Relaxed structures from a DFT study of an ordered alloy with Ga on 1 of 4 In sites in InP (F-43m); neutral In3GaP4 cell of symmetry P-43m, in tension along [111]

They can include metastable forms, forms that only their symmetry keeps from distorting, and reference structures, such as a clean host or a free molecule. Many lattices were held, and may come from another functional.

The crystal with its guest (In3GaP4), relaxed in r2SCAN with its tensile strain held at 1% and its other strains free:
{"group": "R3m", "cell": {"a": 8.174, "c": 10.133}, "sites": [["Ga", "3a", 0, 0, 0], ["In", "9b", 0.0003, 0.5001, 0.0008], ["P", "3a", 0, 0, 0.238], ["P", "9b", 0.1739, 0.3479, 0.5865]]}

The crystal with its guest (In3GaP4), relaxed in r2SCAN with its tensile strain held at 2.5% and its other strains free:
{"group": "R3m", "cell": {"a": 8.149, "c": 10.283}, "sites": [["Ga", "3a", 0, 0, 0.0001], ["In", "9b", 0.0007, 0.5003, 0.0019], ["P", "3a", 0, 0, 0.2369], ["P", "9b", 0.1737, 0.3474, 0.5858]]}

The crystal with its guest (In3GaP4), relaxed in r2SCAN with its tensile strain held at 5% and its other strains free:
{"group": "R3m", "cell": {"a": 8.114, "c": 10.534}, "sites": [["Ga", "3a", 0, 0, 0], ["In", "9b", 0.0013, 0.5007, 0.0032], ["P", "3a", 0, 0, 0.2357], ["P", "9b", 0.1735, 0.347, 0.5848]]}

The crystal with its guest (In3GaP4), relaxed in r2SCAN with its tensile strain held at 7.5% and its other strains free:
{"group": "R3m", "cell": {"a": 8.083, "c": 10.785}, "sites": [["Ga", "3a", 0, 0, 0.9994], ["In", "9b", 0.0019, 0.5009, 0.0043], ["P", "3a", 0, 0, 0.2348], ["P", "9b", 0.1732, 0.3464, 0.5842]]}

The crystal with its guest (In3GaP4), relaxed in r2SCAN with its tensile strain held at 10% and its other strains free:
{"group": "R3m", "cell": {"a": 8.059, "c": 11.036}, "sites": [["Ga", "3a", 0, 0, 0.9985], ["In", "9b", 0.0024, 0.5012, 0.0049], ["P", "3a", 0, 0, 0.2347], ["P", "9b", 0.1729, 0.3459, 0.584]]}

The crystal with its guest (In3GaP4), relaxed in r2SCAN with its tensile strain held at 12.5% and its other strains free:
{"group": "R3m", "cell": {"a": 8.048, "c": 11.286}, "sites": [["Ga", "3a", 0, 0, 0.9949], ["In", "9b", 0.0036, 0.5018, 0.0053], ["P", "3a", 0, 0, 0.2356], ["P", "9b", 0.1724, 0.3448, 0.5845]]}

The crystal with its guest (In3GaP4), relaxed in r2SCAN with its tensile strain held at 15% and its other strains free:
{"group": "R3m", "cell": {"a": 8.038, "c": 11.537}, "sites": [["Ga", "3a", 0, 0, 0.979], ["In", "9b", 0.0075, 0.5038, 0.0083], ["P", "3a", 0, 0, 0.2418], ["P", "9b", 0.1702, 0.3405, 0.5848]]}

The crystal with its guest (In3GaP4), relaxed in r2SCAN with its tensile strain held at 14.12% and its other strains free:
{"group": "R3m", "cell": {"a": 8.04, "c": 11.449}, "sites": [["Ga", "3a", 0, 0, 0.9874], ["In", "9b", 0.0056, 0.5028, 0.0067], ["P", "3a", 0, 0, 0.2384], ["P", "9b", 0.1713, 0.3426, 0.5846]]}

The crystal with its guest (In3GaP4), relaxed in r2SCAN with its tensile strain held at 14.78% and its other strains free:
{"group": "R3m", "cell": {"a": 8.04, "c": 11.515}, "sites": [["Ga", "3a", 0, 0, 0.9859], ["In", "9b", 0.0059, 0.503, 0.0066], ["P", "3a", 0, 0, 0.2392], ["P", "9b", 0.1712, 0.3423, 0.585]]}

The crystal with its guest (In3GaP4), relaxed in r2SCAN with its tensile strain held at 14.56% and its other strains free:
{"group": "R3m", "cell": {"a": 8.037, "c": 11.493}, "sites": [["Ga", "3a", 0, 0, 0.9853], ["In", "9b", 0.0061, 0.5031, 0.007], ["P", "3a", 0, 0, 0.2392], ["P", "9b", 0.171, 0.3421, 0.5848]]}

The crystal with its guest (In3GaP4), relaxed in r2SCAN with its tensile strain held at 13.25% and its other strains free:
{"group": "R3m", "cell": {"a": 8.042, "c": 11.362}, "sites": [["Ga", "3a", 0, 0, 0.9909], ["In", "9b", 0.0048, 0.5024, 0.0063], ["P", "3a", 0, 0, 0.2369], ["P", "9b", 0.1718, 0.3436, 0.5845]]}

The crystal with its guest (In3GaP4), relaxed in PBEsol with its tensile strain held at 1% and its other strains free:
{"group": "R3m", "cell": {"a": 8.14, "c": 10.091}, "sites": [["Ga", "3a", 0, 0, 0.0001], ["In", "9b", 0.0003, 0.5001, 0.0008], ["P", "3a", 0, 0, 0.2382], ["P", "9b", 0.1738, 0.3476, 0.5864]]}

The crystal with its guest (In3GaP4), relaxed in PBEsol with its tensile strain held at 2.5% and its other strains free:
{"group": "R3m", "cell": {"a": 8.114, "c": 10.241}, "sites": [["Ga", "3a", 0, 0, 0.0003], ["In", "9b", 0.0007, 0.5003, 0.0019], ["P", "3a", 0, 0, 0.2371], ["P", "9b", 0.1736, 0.3473, 0.5856]]}

The crystal with its guest (In3GaP4), relaxed in PBEsol with its tensile strain held at 5% and its other strains free:
{"group": "R3m", "cell": {"a": 8.074, "c": 10.491}, "sites": [["Ga", "3a", 0, 0, 0.0003], ["In", "9b", 0.0012, 0.5006, 0.0035], ["P", "3a", 0, 0, 0.2356], ["P", "9b", 0.1734, 0.3467, 0.5846]]}

The crystal with its guest (In3GaP4), relaxed in PBEsol with its tensile strain held at 7.5% and its other strains free:
{"group": "R3m", "cell": {"a": 8.045, "c": 10.741}, "sites": [["Ga", "3a", 0, 0, 0], ["In", "9b", 0.0019, 0.5009, 0.0045], ["P", "3a", 0, 0, 0.2347], ["P", "9b", 0.1731, 0.3462, 0.5839]]}

The crystal with its guest (In3GaP4), relaxed in PBEsol with its tensile strain held at 10% and its other strains free:
{"group": "R3m", "cell": {"a": 8.018, "c": 10.99}, "sites": [["Ga", "3a", 0, 0, 0.9988], ["In", "9b", 0.0024, 0.5012, 0.0054], ["P", "3a", 0, 0, 0.234], ["P", "9b", 0.1727, 0.3454, 0.5837]]}

The crystal with its guest (In3GaP4), relaxed in PBEsol with its tensile strain held at 12.5% and its other strains free:
{"group": "R3m", "cell": {"a": 8.0, "c": 11.24}, "sites": [["Ga", "3a", 0, 0, 0.997], ["In", "9b", 0.0033, 0.5016, 0.0059], ["P", "3a", 0, 0, 0.2343], ["P", "9b", 0.1724, 0.3447, 0.5837]]}

The crystal with its guest (In3GaP4), relaxed in PBEsol with its tensile strain held at 17.5% and its other strains free:
{"group": "R3m", "cell": {"a": 7.989, "c": 11.74}, "sites": [["Ga", "3a", 0, 0, 0.9629], ["In", "9b", 0.0103, 0.5051, 0.0121], ["P", "3a", 0, 0, 0.2482], ["P", "9b", 0.1678, 0.3356, 0.5842]]}

The crystal with its guest (In3GaP4), relaxed in PBEsol with its tensile strain held at 16.25% and its other strains free:
{"group": "R3m", "cell": {"a": 7.994, "c": 11.615}, "sites": [["Ga", "3a", 0, 0, 0.9725], ["In", "9b", 0.0092, 0.5046, 0.0103], ["P", "3a", 0, 0, 0.2436], ["P", "9b", 0.1687, 0.3374, 0.5843]]}

The crystal with its guest (In3GaP4), relaxed in PBEsol with its tensile strain held at 15.62% and its other strains free:
{"group": "R3m", "cell": {"a": 7.992, "c": 11.552}, "sites": [["Ga", "3a", 0, 0, 0.9842], ["In", "9b", 0.0067, 0.5034, 0.0078], ["P", "3a", 0, 0, 0.2392], ["P", "9b", 0.1704, 0.3407, 0.5844]]}

The crystal with its guest (In3GaP4), relaxed in PBEsol with its tensile strain held at 15% and its other strains free:
{"group": "R3m", "cell": {"a": 7.992, "c": 11.49}, "sites": [["Ga", "3a", 0, 0, 0.9868], ["In", "9b", 0.0061, 0.503, 0.0075], ["P", "3a", 0, 0, 0.2381], ["P", "9b", 0.1708, 0.3415, 0.5842]]}

The crystal with its guest (In3GaP4), relaxed in PBEsol with its tensile strain held at 14.4% and its other strains free:
{"group": "R3m", "cell": {"a": 7.994, "c": 11.43}, "sites": [["Ga", "3a", 0, 0, 0.9902], ["In", "9b", 0.0053, 0.5026, 0.0069], ["P", "3a", 0, 0, 0.2369], ["P", "9b", 0.1713, 0.3426, 0.5841]]}

The crystal with its guest (In3GaP4), relaxed in RPBE with its tensile strain held at 1% and its other strains free:
{"group": "R3m", "cell": {"a": 8.329, "c": 10.323}, "sites": [["Ga", "3a", 0, 0, 0.0001], ["In", "9b", 0.0002, 0.5001, 0.0007], ["P", "3a", 0, 0, 0.2387], ["P", "9b", 0.1737, 0.3473, 0.5864]]}

The crystal with its guest (In3GaP4), relaxed in RPBE with its tensile strain held at 2.5% and its other strains free:
{"group": "R3m", "cell": {"a": 8.308, "c": 10.477}, "sites": [["Ga", "3a", 0, 0, 0.0002], ["In", "9b", 0.0005, 0.5002, 0.0016], ["P", "3a", 0, 0, 0.2378], ["P", "9b", 0.1735, 0.347, 0.5857]]}

The crystal with its guest (In3GaP4), relaxed in RPBE with its tensile strain held at 5% and its other strains free:
{"group": "R3m", "cell": {"a": 8.276, "c": 10.732}, "sites": [["Ga", "3a", 0, 0, 0.9999], ["In", "9b", 0.001, 0.5005, 0.0028], ["P", "3a", 0, 0, 0.2368], ["P", "9b", 0.1733, 0.3466, 0.585]]}

The crystal with its guest (In3GaP4), relaxed in RPBE with its tensile strain held at 7.5% and its other strains free:
{"group": "R3m", "cell": {"a": 8.252, "c": 10.988}, "sites": [["Ga", "3a", 0, 0, 0.999], ["In", "9b", 0.0016, 0.5008, 0.0036], ["P", "3a", 0, 0, 0.2364], ["P", "9b", 0.173, 0.3461, 0.5846]]}

The crystal with its guest (In3GaP4), relaxed in RPBE with its tensile strain held at 10% and its other strains free:
{"group": "R3m", "cell": {"a": 8.231, "c": 11.243}, "sites": [["Ga", "3a", 0, 0, 0.9974], ["In", "9b", 0.0022, 0.5011, 0.0041], ["P", "3a", 0, 0, 0.2366], ["P", "9b", 0.1728, 0.3455, 0.5845]]}

The crystal with its guest (In3GaP4), relaxed in RPBE with its tensile strain held at 12.5% and its other strains free:
{"group": "R3m", "cell": {"a": 8.228, "c": 11.499}, "sites": [["Ga", "3a", 0, 0, 0.9908], ["In", "9b", 0.0042, 0.5021, 0.0046], ["P", "3a", 0, 0, 0.2391], ["P", "9b", 0.1719, 0.3438, 0.5854]]}

The crystal with its guest (In3GaP4), relaxed in RPBE with its tensile strain held at 15% and its other strains free:
{"group": "R3m", "cell": {"a": 8.219, "c": 11.754}, "sites": [["Ga", "3a", 0, 0, 0.9673], ["In", "9b", 0.0091, 0.5046, 0.0092], ["P", "3a", 0, 0, 0.2486], ["P", "9b", 0.1693, 0.3385, 0.5855]]}

The crystal with its guest (In3GaP4), relaxed in RPBE with its tensile strain held at 13.75% and its other strains free:
{"group": "R3m", "cell": {"a": 8.219, "c": 11.626}, "sites": [["Ga", "3a", 0, 0, 0.9807], ["In", "9b", 0.0067, 0.5034, 0.0068], ["P", "3a", 0, 0, 0.2429], ["P", "9b", 0.1706, 0.3412, 0.5853]]}

The crystal with its guest (In3GaP4), relaxed in RPBE with its tensile strain held at 13.44% and its other strains free:
{"group": "R3m", "cell": {"a": 8.22, "c": 11.595}, "sites": [["Ga", "3a", 0, 0, 0.9859], ["In", "9b", 0.0055, 0.5028, 0.0056], ["P", "3a", 0, 0, 0.241], ["P", "9b", 0.1712, 0.3425, 0.5854]]}

The crystal with its guest (In3GaP4), relaxed in RPBE with its tensile strain held at 13.13% and its other strains free:
{"group": "R3m", "cell": {"a": 8.218, "c": 11.563}, "sites": [["Ga", "3a", 0, 0, 0.9875], ["In", "9b", 0.0051, 0.5026, 0.0055], ["P", "3a", 0, 0, 0.2403], ["P", "9b", 0.1714, 0.3428, 0.5852]]}
